Relaxed crystal structures

CoNi3 (P-6m2), relaxed in r2SCAN:
{"group": "P-6m2", "cell": {"a": 2.458, "c": 8.079}, "sites": [["Co", "1a", 0, 0, 0], ["Ni", "1b", 0, 0, 0.5], ["Ni", "2h", "1/3", "2/3", 0.2482]]}

CoNiCu2 (P-6m2), relaxed in r2SCAN:
{"group": "P-6m2", "cell": {"a": 2.474, "c": 8.352}, "sites": [["Co", "1a", 0, 0, 0], ["Ni", "1b", 0, 0, 0.5], ["Cu", "2h", "1/3", "2/3", 0.2534]]}

CoPd2Ag (P-6m2), relaxed in r2SCAN:
{"group": "P-6m2", "cell": {"a": 2.757, "c": 8.928}, "sites": [["Co", "1a", 0, 0, 0], ["Ag", "1b", 0, 0, 0.5], ["Pd", "2h", "1/3", "2/3", 0.2305]]}

CoCu3 (P-6m2), relaxed in r2SCAN:
{"group": "P-6m2", "cell": {"a": 2.498, "c": 8.391}, "sites": [["Co", "1a", 0, 0, 0], ["Cu", "1b", 0, 0, 0.5], ["Cu", "2h", "1/3", "2/3", 0.2503]]}

LiCoCu2 (P-6m2), relaxed in r2SCAN:
{"group": "P-6m2", "cell": {"a": 2.501, "c": 8.584}, "sites": [["Co", "1a", 0, 0, 0], ["Li", "1b", 0, 0, 0.5], ["Cu", "2h", "1/3", "2/3", 0.2454]]}

CoZn3 (P-6m2), relaxed in r2SCAN:
{"group": "P-6m2", "cell": {"a": 2.661, "c": 8.503}, "sites": [["Co", "1a", 0, 0, 0], ["Zn", "1b", 0, 0, 0.5], ["Zn", "2h", "1/3", "2/3", 0.2353]]}

CoAu3 (P-6m2), relaxed in r2SCAN:
{"group": "P-6m2", "cell": {"a": 2.833, "c": 9.374}, "sites": [["Co", "1a", 0, 0, 0], ["Au", "1b", 0, 0, 0.5], ["Au", "2h", "1/3", "2/3", 0.2285]]}

CoPdCu2 (P-6m2), relaxed in r2SCAN:
{"group": "P-6m2", "cell": {"a": 2.602, "c": 8.485}, "sites": [["Co", "1a", 0, 0, 0], ["Pd", "1b", 0, 0, 0.5], ["Cu", "2h", "1/3", "2/3", 0.2405]]}
